Relaxed surfaces of SrY2O4 (Pnma)

Miller indices refer to the conventional cell with roughly a = 10.1 Å, b = 3.4 Å, c = 11.9 Å. A slab's termination, or an adsorbate's site, needn't be the most stable one. Unless it was free, the lattice is the bulk crystal's, which may come from another functional.

A (010) slab (48 O, 12 Sr and 24 Y atoms), relaxed in r2SCAN:
84
Lattice="10.0724 0 0 0 11.9203 0 0 0 23.9232" pbc="T T F"
O 0.072 8.93 7.539
O 5.108 8.95 7.539
O 4.423 0.855 7.811
Y 9.542 1.265 7.821
O 7.524 1.918 7.835
O 2.487 4.042 7.835
Y 4.505 4.695 7.821
O 9.459 5.105 7.811
O 1.393 0.062 7.92
O 6.429 5.898 7.92
Sr 2.329 7.76 7.895
Sr 7.365 10.12 7.895
Y 9.014 7.124 7.957
Y 3.977 10.757 7.957
Sr 2.639 1.854 9.132
Sr 7.675 4.106 9.132
Y 5.974 1.301 9.243
Y 0.938 4.659 9.243
O 0.065 2.533 9.343
O 5.101 3.427 9.343
O 3.787 6.243 9.262
Y 5.703 7.454 9.288
Y 0.667 10.427 9.288
O 8.824 11.638 9.262
O 0.7 6.937 9.47
O 7.828 8.227 9.453
O 2.791 9.653 9.453
O 5.736 10.944 9.47
O 1.264 0.125 11.128
O 4.333 0.94 11.089
Y 9.383 1.317 11.14
O 7.267 2.07 11.084
O 2.231 3.89 11.084
Y 4.347 4.643 11.14
O 9.369 5.02 11.089
O 6.3 5.835 11.128
Y 9.232 7.273 11.247
O 5.044 8.536 11.156
O 0.008 9.345 11.156
Y 4.196 10.607 11.247
Sr 2.512 7.741 11.294
Sr 7.549 10.14 11.294
Sr 2.524 1.781 12.629
Sr 7.56 4.179 12.629
Y 5.876 1.313 12.676
Y 0.84 4.647 12.676
O 10.065 2.576 12.767
O 5.028 3.385 12.767
O 3.772 6.085 12.795
O 0.703 6.9 12.834
Y 5.725 7.277 12.783
O 7.842 8.03 12.839
O 2.806 9.85 12.839
Y 0.689 10.603 12.783
O 5.739 10.98 12.834
O 8.808 11.795 12.795
O 4.336 0.976 14.453
O 7.281 2.267 14.47
O 2.245 3.693 14.47
O 9.372 4.984 14.453
Y 9.405 1.494 14.636
Y 4.369 4.466 14.636
O 4.972 8.493 14.58
O 10.008 9.387 14.58
O 1.249 0.283 14.661
O 6.285 5.677 14.661
Y 9.135 7.261 14.68
Y 4.099 10.619 14.68
Sr 2.397 7.814 14.792
Sr 7.433 10.066 14.792
Y 6.095 1.164 15.966
Sr 2.707 1.8 16.028
Sr 7.743 4.16 16.028
Y 1.059 4.797 15.966
O 3.644 6.022 16.003
O 8.68 11.858 16.003
O 0.613 6.815 16.112
Y 5.567 7.225 16.102
O 7.585 7.878 16.089
O 2.549 10.002 16.089
Y 0.531 10.656 16.102
O 5.649 11.065 16.112
O 4.965 2.97 16.384
O 10.001 2.99 16.384

A (010) slab with F added as an adsorbate (1 F, 48 O, 12 Sr and 24 Y atoms, net moment 1 μB), relaxed in r2SCAN with the first 56 atoms held:
85
Lattice="10.0724 0 0 0 11.9203 0 0 0 23.9232" pbc="T T F"
O 0.072 8.93 6.289
O 5.108 8.95 6.289
O 4.423 0.855 6.561
Y 9.542 1.265 6.571
O 7.524 1.918 6.585
O 2.487 4.042 6.585
Y 4.505 4.695 6.571
O 9.459 5.105 6.561
Sr 2.329 7.76 6.645
Sr 7.365 10.12 6.645
O 1.393 0.062 6.67
O 6.429 5.898 6.67
Y 9.014 7.124 6.707
Y 3.977 10.757 6.707
Sr 2.639 1.854 7.882
Sr 7.675 4.106 7.882
Y 5.974 1.301 7.993
Y 0.938 4.659 7.993
O 3.787 6.243 8.012
Y 5.703 7.454 8.038
Y 0.667 10.427 8.038
O 8.824 11.638 8.012
O 0.065 2.533 8.093
O 5.101 3.427 8.093
O 0.7 6.937 8.22
O 7.828 8.227 8.203
O 2.791 9.653 8.203
O 5.736 10.944 8.22
O 4.333 0.94 9.839
O 7.267 2.07 9.834
O 2.231 3.89 9.834
O 9.369 5.02 9.839
O 1.264 0.125 9.878
Y 9.383 1.317 9.89
Y 4.347 4.643 9.89
O 6.3 5.835 9.878
O 5.044 8.536 9.906
O 0.008 9.345 9.906
Y 9.232 7.273 9.997
Sr 2.512 7.741 10.044
Sr 7.549 10.14 10.044
Y 4.196 10.607 9.997
Y 5.876 1.313 11.426
Sr 2.524 1.781 11.379
Sr 7.56 4.179 11.379
Y 0.84 4.647 11.426
O 10.065 2.576 11.517
O 5.028 3.385 11.517
O 3.772 6.085 11.545
Y 5.725 7.277 11.533
Y 0.689 10.603 11.533
O 8.808 11.795 11.545
O 0.703 6.9 11.584
O 7.842 8.03 11.589
O 2.806 9.85 11.589
O 5.739 10.98 11.584
O 2.217 3.749 13.144
O 4.299 0.99 13.166
O 9.401 5.02 13.207
O 7.253 2.276 13.286
Y 4.334 4.424 13.349
Y 9.206 7.275 13.321
O 10.04 9.388 13.315
O 1.242 0.274 13.36
Y 9.412 1.526 13.419
O 6.26 5.654 13.404
O 5.044 8.444 13.422
Y 4.163 10.618 13.444
Sr 2.432 7.868 13.534
Sr 7.494 10.251 13.49
Y 5.914 1.305 14.717
Y 1.161 4.889 14.719
O 3.513 5.994 14.715
O 7.507 8.055 14.669
Sr 2.534 1.844 14.793
O 2.611 10.001 14.829
Y 0.59 10.655 14.843
O 5.704 11.166 14.828
O 8.822 11.855 14.783
Sr 7.806 4.268 14.889
O 0.567 6.898 14.873
Y 5.501 6.982 14.984
O 0.153 2.987 15.11
O 4.664 2.991 15.113
F 6.691 5.74 16.349

A (010) slab with F added as an adsorbate (1 F, 48 O, 12 Sr and 24 Y atoms, net moment 1 μB), relaxed in r2SCAN with the first 56 atoms held:
85
Lattice="10.0724 0 0 0 11.9203 0 0 0 23.9232" pbc="T T F"
O 0.072 8.93 6.289
O 5.108 8.95 6.289
O 4.423 0.855 6.561
Y 9.542 1.265 6.571
O 7.524 1.918 6.585
O 2.487 4.042 6.585
Y 4.505 4.695 6.571
O 9.459 5.105 6.561
Sr 2.329 7.76 6.645
Sr 7.365 10.12 6.645
O 1.393 0.062 6.67
O 6.429 5.898 6.67
Y 9.014 7.124 6.707
Y 3.977 10.757 6.707
Sr 2.639 1.854 7.882
Sr 7.675 4.106 7.882
Y 5.974 1.301 7.993
Y 0.938 4.659 7.993
O 3.787 6.243 8.012
Y 5.703 7.454 8.038
Y 0.667 10.427 8.038
O 8.824 11.638 8.012
O 0.065 2.533 8.093
O 5.101 3.427 8.093
O 0.7 6.937 8.22
O 7.828 8.227 8.203
O 2.791 9.653 8.203
O 5.736 10.944 8.22
O 4.333 0.94 9.839
O 7.267 2.07 9.834
O 2.231 3.89 9.834
O 9.369 5.02 9.839
O 1.264 0.125 9.878
Y 9.383 1.317 9.89
Y 4.347 4.643 9.89
O 6.3 5.835 9.878
O 5.044 8.536 9.906
O 0.008 9.345 9.906
Y 9.232 7.273 9.997
Sr 2.512 7.741 10.044
Sr 7.549 10.14 10.044
Y 4.196 10.607 9.997
Y 5.876 1.313 11.426
Sr 2.524 1.781 11.379
Sr 7.56 4.179 11.379
Y 0.84 4.647 11.426
O 10.065 2.576 11.517
O 5.028 3.385 11.517
O 3.772 6.085 11.545
Y 5.725 7.277 11.533
Y 0.689 10.603 11.533
O 8.808 11.795 11.545
O 0.703 6.9 11.584
O 7.842 8.03 11.589
O 2.806 9.85 11.589
O 5.739 10.98 11.584
O 7.289 2.249 13.144
O 4.39 0.985 13.167
O 9.366 4.953 13.188
O 2.242 3.653 13.271
Y 4.168 10.677 13.336
O 1.233 0.322 13.356
Y 9.39 1.552 13.355
Y 4.407 4.371 13.441
O 6.277 5.665 13.366
Y 9.208 7.26 13.448
Sr 2.471 7.603 13.401
O 4.905 8.484 13.359
O 10.056 9.403 13.417
Sr 7.449 9.997 13.485
O 8.485 0.02 14.684
Y 6.297 1.057 14.745
Y 0.965 4.664 14.725
Sr 7.629 4.123 14.803
O 3.746 5.992 14.752
O 0.728 6.727 14.782
Y 5.607 7.188 14.847
O 7.614 7.862 14.787
O 5.656 10.997 14.818
Sr 2.834 1.605 14.857
O 2.503 11.083 14.855
O 9.802 2.945 15.135
O 5.229 2.956 15.125
Y 0.282 10.751 15.078
F 0.356 10.319 17.068

A (010) slab with F added as an adsorbate (1 F, 48 O, 12 Sr and 24 Y atoms, net moment 1 μB), relaxed in r2SCAN with the first 56 atoms held:
85
Lattice="10.0724 0 0 0 11.9203 0 0 0 23.9232" pbc="T T F"
O 0.072 8.93 6.289
O 5.108 8.95 6.289
O 4.423 0.855 6.561
Y 9.542 1.265 6.571
O 7.524 1.918 6.585
O 2.487 4.042 6.585
Y 4.505 4.695 6.571
O 9.459 5.105 6.561
Sr 2.329 7.76 6.645
Sr 7.365 10.12 6.645
O 1.393 0.062 6.67
O 6.429 5.898 6.67
Y 9.014 7.124 6.707
Y 3.977 10.757 6.707
Sr 2.639 1.854 7.882
Sr 7.675 4.106 7.882
Y 5.974 1.301 7.993
Y 0.938 4.659 7.993
O 3.787 6.243 8.012
Y 5.703 7.454 8.038
Y 0.667 10.427 8.038
O 8.824 11.638 8.012
O 0.065 2.533 8.093
O 5.101 3.427 8.093
O 0.7 6.937 8.22
O 7.828 8.227 8.203
O 2.791 9.653 8.203
O 5.736 10.944 8.22
O 4.333 0.94 9.839
O 7.267 2.07 9.834
O 2.231 3.89 9.834
O 9.369 5.02 9.839
O 1.264 0.125 9.878
Y 9.383 1.317 9.89
Y 4.347 4.643 9.89
O 6.3 5.835 9.878
O 5.044 8.536 9.906
O 0.008 9.345 9.906
Y 9.232 7.273 9.997
Sr 2.512 7.741 10.044
Sr 7.549 10.14 10.044
Y 4.196 10.607 9.997
Y 5.876 1.313 11.426
Sr 2.524 1.781 11.379
Sr 7.56 4.179 11.379
Y 0.84 4.647 11.426
O 10.065 2.576 11.517
O 5.028 3.385 11.517
O 3.772 6.085 11.545
Y 5.725 7.277 11.533
Y 0.689 10.603 11.533
O 8.808 11.795 11.545
O 0.703 6.9 11.584
O 7.842 8.03 11.589
O 2.806 9.85 11.589
O 5.739 10.98 11.584
O 4.288 0.99 13.186
O 2.244 3.7 13.161
O 9.419 5.001 13.215
O 0.055 9.284 13.157
O 7.235 2.263 13.258
O 1.22 0.231 13.368
Y 9.416 1.444 13.373
Y 4.345 4.334 13.383
O 6.209 5.682 13.384
Sr 2.355 7.851 13.416
O 5.046 8.473 13.422
Y 9.139 7.269 13.516
Sr 7.414 10.221 13.46
Y 4.041 10.628 13.462
Y 5.941 1.239 14.713
Y 1.181 4.845 14.708
O 3.54 5.947 14.731
O 8.717 11.842 14.718
Sr 2.489 1.74 14.813
Sr 7.912 4.154 14.848
O 0.675 6.859 14.836
O 2.486 9.966 14.835
O 5.626 11.108 14.842
Y 5.342 7.076 14.922
Y 0.365 10.414 14.872
O 0.132 2.964 15.129
O 7.473 6.509 15.101
O 4.728 2.954 15.168
F 8.614 8.953 15.191

A (010) slab (48 O, 12 Sr and 24 Y atoms), relaxed in r2SCAN with the first 56 atoms held:
84
Lattice="10.0724 0 0 0 11.9203 0 0 0 23.9232" pbc="T T F"
O 0.072 8.93 6.289
O 5.108 8.95 6.289
O 4.423 0.855 6.561
Y 9.542 1.265 6.571
O 7.524 1.918 6.585
O 2.487 4.042 6.585
Y 4.505 4.695 6.571
O 9.459 5.105 6.561
Sr 2.329 7.76 6.645
Sr 7.365 10.12 6.645
O 1.393 0.062 6.67
O 6.429 5.898 6.67
Y 9.014 7.124 6.707
Y 3.977 10.757 6.707
Sr 2.639 1.854 7.882
Sr 7.675 4.106 7.882
Y 5.974 1.301 7.993
Y 0.938 4.659 7.993
O 3.787 6.243 8.012
Y 5.703 7.454 8.038
Y 0.667 10.427 8.038
O 8.824 11.638 8.012
O 0.065 2.533 8.093
O 5.101 3.427 8.093
O 0.7 6.937 8.22
O 7.828 8.227 8.203
O 2.791 9.653 8.203
O 5.736 10.944 8.22
O 4.333 0.94 9.839
O 7.267 2.07 9.834
O 2.231 3.89 9.834
O 9.369 5.02 9.839
O 1.264 0.125 9.878
Y 9.383 1.317 9.89
Y 4.347 4.643 9.89
O 6.3 5.835 9.878
O 5.044 8.536 9.906
O 0.008 9.345 9.906
Y 9.232 7.273 9.997
Sr 2.512 7.741 10.044
Sr 7.549 10.14 10.044
Y 4.196 10.607 9.997
Y 5.876 1.313 11.426
Sr 2.524 1.781 11.379
Sr 7.56 4.179 11.379
Y 0.84 4.647 11.426
O 10.065 2.576 11.517
O 5.028 3.385 11.517
O 3.772 6.085 11.545
Y 5.725 7.277 11.533
Y 0.689 10.603 11.533
O 8.808 11.795 11.545
O 0.703 6.9 11.584
O 7.842 8.03 11.589
O 2.806 9.85 11.589
O 5.739 10.98 11.584
O 4.31 0.995 13.189
O 2.246 3.723 13.164
O 9.388 5.003 13.197
O 7.271 2.29 13.283
O 4.969 8.485 13.34
O 10.016 9.377 13.323
O 1.247 0.26 13.386
Y 9.397 1.461 13.382
Y 4.364 4.439 13.383
O 6.277 5.655 13.437
Y 9.134 7.269 13.425
Y 4.104 10.631 13.429
Sr 2.398 7.835 13.506
Sr 7.433 10.081 13.586
Y 5.969 1.237 14.718
Y 1.184 4.87 14.725
O 3.563 5.991 14.737
Sr 2.572 1.839 14.782
Sr 7.872 4.196 14.782
Y 5.549 7.198 14.85
O 7.563 7.859 14.841
O 2.578 9.983 14.835
O 8.757 11.827 14.773
O 0.612 6.848 14.866
Y 0.557 10.627 14.854
O 5.651 11.109 14.857
O 0.085 2.995 15.111
O 4.775 2.968 15.163

A (010) slab (48 O, 12 Sr and 24 Y atoms), relaxed in HSE06+D4 with the first 56 atoms held:
84
Lattice="10.0724 0 0 0 11.9203 0 0 0 23.9232" pbc="T T F"
O 0.072 8.93 6.289
O 5.108 8.95 6.289
O 4.423 0.855 6.561
Y 9.542 1.265 6.571
O 7.524 1.918 6.585
O 2.487 4.042 6.585
Y 4.505 4.695 6.571
O 9.459 5.105 6.561
Sr 2.329 7.76 6.645
Sr 7.365 10.12 6.645
O 1.393 0.062 6.67
O 6.429 5.898 6.67
Y 9.014 7.124 6.707
Y 3.977 10.757 6.707
Sr 2.639 1.854 7.882
Sr 7.675 4.106 7.882
Y 5.974 1.301 7.993
Y 0.938 4.659 7.993
O 3.787 6.243 8.012
Y 5.703 7.454 8.038
Y 0.667 10.427 8.038
O 8.824 11.638 8.012
O 0.065 2.533 8.093
O 5.101 3.427 8.093
O 0.7 6.937 8.22
O 7.828 8.227 8.203
O 2.791 9.653 8.203
O 5.736 10.944 8.22
O 4.333 0.94 9.839
O 7.267 2.07 9.834
O 2.231 3.89 9.834
O 9.369 5.02 9.839
O 1.264 0.125 9.878
Y 9.383 1.317 9.89
Y 4.347 4.643 9.89
O 6.3 5.835 9.878
O 5.044 8.536 9.906
O 0.008 9.345 9.906
Y 9.232 7.273 9.997
Sr 2.512 7.741 10.044
Sr 7.549 10.14 10.044
Y 4.196 10.607 9.997
Y 5.876 1.313 11.426
Sr 2.524 1.781 11.379
Sr 7.56 4.179 11.379
Y 0.84 4.647 11.426
O 10.065 2.576 11.517
O 5.028 3.385 11.517
O 3.772 6.085 11.545
Y 5.725 7.277 11.533
Y 0.689 10.603 11.533
O 8.808 11.795 11.545
O 0.703 6.9 11.584
O 7.842 8.03 11.589
O 2.806 9.85 11.589
O 5.739 10.98 11.584
O 4.322 0.965 13.182
O 7.264 2.236 13.216
O 2.228 3.724 13.216
O 9.358 4.995 13.182
O 4.99 8.494 13.31
O 10.027 9.387 13.31
O 1.246 0.288 13.383
Y 9.385 1.454 13.361
Y 4.349 4.506 13.361
O 6.282 5.672 13.383
Y 9.158 7.28 13.403
Y 4.122 10.6 13.403
Sr 2.416 7.803 13.548
Sr 7.453 10.077 13.548
Y 6.024 1.188 14.679
Sr 2.691 1.81 14.725
Sr 7.727 4.15 14.725
Y 0.988 4.773 14.679
O 3.711 6.062 14.738
O 8.747 11.818 14.738
O 0.628 6.795 14.828
Y 5.601 7.23 14.82
O 7.612 7.879 14.805
O 2.576 10.002 14.805
Y 0.564 10.65 14.82
O 5.664 11.085 14.828
O 4.894 2.97 15.097
O 9.931 2.99 15.097

A (010) slab with F added as an adsorbate (1 F, 48 O, 12 Sr and 24 Y atoms, net moment 1 μB), relaxed in HSE06+D4 with the first 56 atoms held:
85
Lattice="10.0724 0 0 0 11.9203 0 0 0 23.9232" pbc="T T F"
O 0.072 8.93 6.289
O 5.108 8.95 6.289
O 4.423 0.855 6.561
Y 9.542 1.265 6.571
O 7.524 1.918 6.585
O 2.487 4.042 6.585
Y 4.505 4.695 6.571
O 9.459 5.105 6.561
Sr 2.329 7.76 6.645
Sr 7.365 10.12 6.645
O 1.393 0.062 6.67
O 6.429 5.898 6.67
Y 9.014 7.124 6.707
Y 3.977 10.757 6.707
Sr 2.639 1.854 7.882
Sr 7.675 4.106 7.882
Y 5.974 1.301 7.993
Y 0.938 4.659 7.993
O 3.787 6.243 8.012
Y 5.703 7.454 8.038
Y 0.667 10.427 8.038
O 8.824 11.638 8.012
O 0.065 2.533 8.093
O 5.101 3.427 8.093
O 0.7 6.937 8.22
O 7.828 8.227 8.203
O 2.791 9.653 8.203
O 5.736 10.944 8.22
O 4.333 0.94 9.839
O 7.267 2.07 9.834
O 2.231 3.89 9.834
O 9.369 5.02 9.839
O 1.264 0.125 9.878
Y 9.383 1.317 9.89
Y 4.347 4.643 9.89
O 6.3 5.835 9.878
O 5.044 8.536 9.906
O 0.008 9.345 9.906
Y 9.232 7.273 9.997
Sr 2.512 7.741 10.044
Sr 7.549 10.14 10.044
Y 4.196 10.607 9.997
Y 5.876 1.313 11.426
Sr 2.524 1.781 11.379
Sr 7.56 4.179 11.379
Y 0.84 4.647 11.426
O 10.065 2.576 11.517
O 5.028 3.385 11.517
O 3.772 6.085 11.545
Y 5.725 7.277 11.533
Y 0.689 10.603 11.533
O 8.808 11.795 11.545
O 0.703 6.9 11.584
O 7.842 8.03 11.589
O 2.806 9.85 11.589
O 5.739 10.98 11.584
O 4.287 0.978 13.14
O 2.21 3.774 13.12
O 9.397 5.039 13.186
O 1.238 0.283 13.332
O 7.246 2.259 13.285
Y 4.317 4.445 13.317
Y 9.244 7.287 13.289
O 10.048 9.396 13.297
Y 9.405 1.508 13.399
O 6.249 5.652 13.38
O 5.043 8.431 13.406
Y 4.193 10.599 13.421
Sr 2.455 7.869 13.518
Sr 7.516 10.281 13.485
Y 5.859 1.33 14.68
Sr 2.504 1.861 14.742
Y 1.156 4.894 14.689
O 3.529 6.002 14.696
O 7.526 8.062 14.663
Sr 7.821 4.27 14.837
O 0.59 6.894 14.828
O 2.633 10.013 14.797
Y 0.623 10.663 14.808
O 5.726 11.193 14.789
O 8.871 11.837 14.767
Y 5.493 6.972 14.943
O 0.142 2.997 15.063
O 4.61 3 15.069
F 6.715 5.751 16.302
